Relaxed surfaces of Cr (Pm-3n)

Miller indices refer to the conventional cell with roughly a = 4.5 Å. A slab's termination, or an adsorbate's site, needn't be the most stable one. Unless it was free, the lattice is the bulk crystal's, which may come from another functional.

A (100) slab with C added as an adsorbate (CCr32), relaxed in RPBE with the first 23 atoms held:
33
Lattice="6.4656 0 0 0 6.4656 0 0 0 23.4237" pbc="T T F"
Cr 1.616 1.616 6.082
Cr 3.23 0.003 7.025
Cr 0.003 3.23 7.025
Cr 5.652 0.831 7.173
Cr 4.047 2.402 7.173
Cr 2.402 4.047 7.173
Cr 0.831 5.652 7.173
Cr 4.849 4.849 7.917
Cr 1.616 1.616 8.172
Cr 4.026 0.787 9.33
Cr 5.672 2.446 9.33
Cr 3.234 3.234 9.344
Cr 0.787 4.026 9.33
Cr 2.446 5.672 9.33
Cr 6.465 6.465 9.344
Cr 4.849 4.849 10.355
Cr 1.616 1.616 10.569
Cr 3.232 0.001 11.58
Cr 5.679 0.793 11.594
Cr 4.02 2.44 11.594
Cr 0.001 3.232 11.58
Cr 2.44 4.02 11.594
Cr 0.793 5.679 11.594
Cr 1.647 1.605 12.827
Cr 4.852 4.866 12.763
Cr 4.056 0.775 13.742
Cr 2.37 5.598 13.75
Cr 5.511 2.467 13.828
Cr 0.782 4.049 13.819
Cr 0.03 0.134 14.007
Cr 3.126 3.213 13.952
C 0.804 2.045 14.478
Cr 4.787 4.847 14.834

A (100) slab with C added as an adsorbate (CCr32), relaxed in RPBE with the first 23 atoms held:
33
Lattice="6.4656 0 0 0 6.4656 0 0 0 23.4237" pbc="T T F"
Cr 1.616 1.616 6.082
Cr 3.23 0.003 7.025
Cr 0.003 3.23 7.025
Cr 5.652 0.831 7.173
Cr 4.047 2.402 7.173
Cr 2.402 4.047 7.173
Cr 0.831 5.652 7.173
Cr 4.849 4.849 7.917
Cr 1.616 1.616 8.172
Cr 4.026 0.787 9.33
Cr 5.672 2.446 9.33
Cr 3.234 3.234 9.344
Cr 0.787 4.026 9.33
Cr 2.446 5.672 9.33
Cr 6.465 6.465 9.344
Cr 4.849 4.849 10.355
Cr 1.616 1.616 10.569
Cr 3.232 0.001 11.58
Cr 5.679 0.793 11.594
Cr 4.02 2.44 11.594
Cr 0.001 3.232 11.58
Cr 2.44 4.02 11.594
Cr 0.793 5.679 11.594
Cr 4.846 4.869 12.779
Cr 1.653 1.607 12.935
Cr 5.526 2.408 13.737
Cr 0.797 3.936 13.735
Cr 4.021 0.761 13.753
Cr 0.012 0.139 13.861
Cr 3.252 3.285 13.857
Cr 2.364 5.665 13.92
Cr 5.215 4.914 14.929
C 0.686 5.294 15.085

A (100) slab with O added as an adsorbate (Cr32O), relaxed in RPBE with the first 23 atoms held:
33
Lattice="6.4656 0 0 0 6.4656 0 0 0 23.4237" pbc="T T F"
Cr 1.616 1.616 6.082
Cr 3.23 0.003 7.025
Cr 0.003 3.23 7.025
Cr 5.652 0.831 7.173
Cr 4.047 2.402 7.173
Cr 2.402 4.047 7.173
Cr 0.831 5.652 7.173
Cr 4.849 4.849 7.917
Cr 1.616 1.616 8.172
Cr 4.026 0.787 9.33
Cr 5.672 2.446 9.33
Cr 3.234 3.234 9.344
Cr 0.787 4.026 9.33
Cr 2.446 5.672 9.33
Cr 6.465 6.465 9.344
Cr 4.849 4.849 10.355
Cr 1.616 1.616 10.569
Cr 3.232 0.001 11.58
Cr 5.679 0.793 11.594
Cr 4.02 2.44 11.594
Cr 0.001 3.232 11.58
Cr 2.44 4.02 11.594
Cr 0.793 5.679 11.594
Cr 4.839 4.859 12.72
Cr 1.591 1.642 12.916
Cr 4.022 0.836 13.745
Cr 2.396 5.677 13.745
Cr 5.599 2.383 13.834
Cr 0.85 4.1 13.833
Cr 6.44 0.041 13.85
Cr 3.192 3.258 13.85
Cr 4.919 4.779 14.838
O 6.195 3.503 15.284

A (100) slab with O added as an adsorbate (Cr32O), relaxed in RPBE with the first 23 atoms held:
33
Lattice="6.4656 0 0 0 6.4656 0 0 0 23.4237" pbc="T T F"
Cr 1.616 1.616 6.082
Cr 3.23 0.003 7.025
Cr 0.003 3.23 7.025
Cr 5.652 0.831 7.173
Cr 4.047 2.402 7.173
Cr 2.402 4.047 7.173
Cr 0.831 5.652 7.173
Cr 4.849 4.849 7.917
Cr 1.616 1.616 8.172
Cr 4.026 0.787 9.33
Cr 5.672 2.446 9.33
Cr 3.234 3.234 9.344
Cr 0.787 4.026 9.33
Cr 2.446 5.672 9.33
Cr 6.465 6.465 9.344
Cr 4.849 4.849 10.355
Cr 1.616 1.616 10.569
Cr 3.232 0.001 11.58
Cr 5.679 0.793 11.594
Cr 4.02 2.44 11.594
Cr 0.001 3.232 11.58
Cr 2.44 4.02 11.594
Cr 0.793 5.679 11.594
Cr 4.851 4.831 12.738
Cr 1.619 1.631 12.967
Cr 4.095 0.806 13.683
Cr 5.655 2.477 13.742
Cr 0.745 4.028 13.825
Cr 2.428 5.709 13.827
Cr 6.462 0.005 13.887
Cr 3.228 3.148 13.892
Cr 4.791 4.866 14.851
O 2.862 4.454 15.188
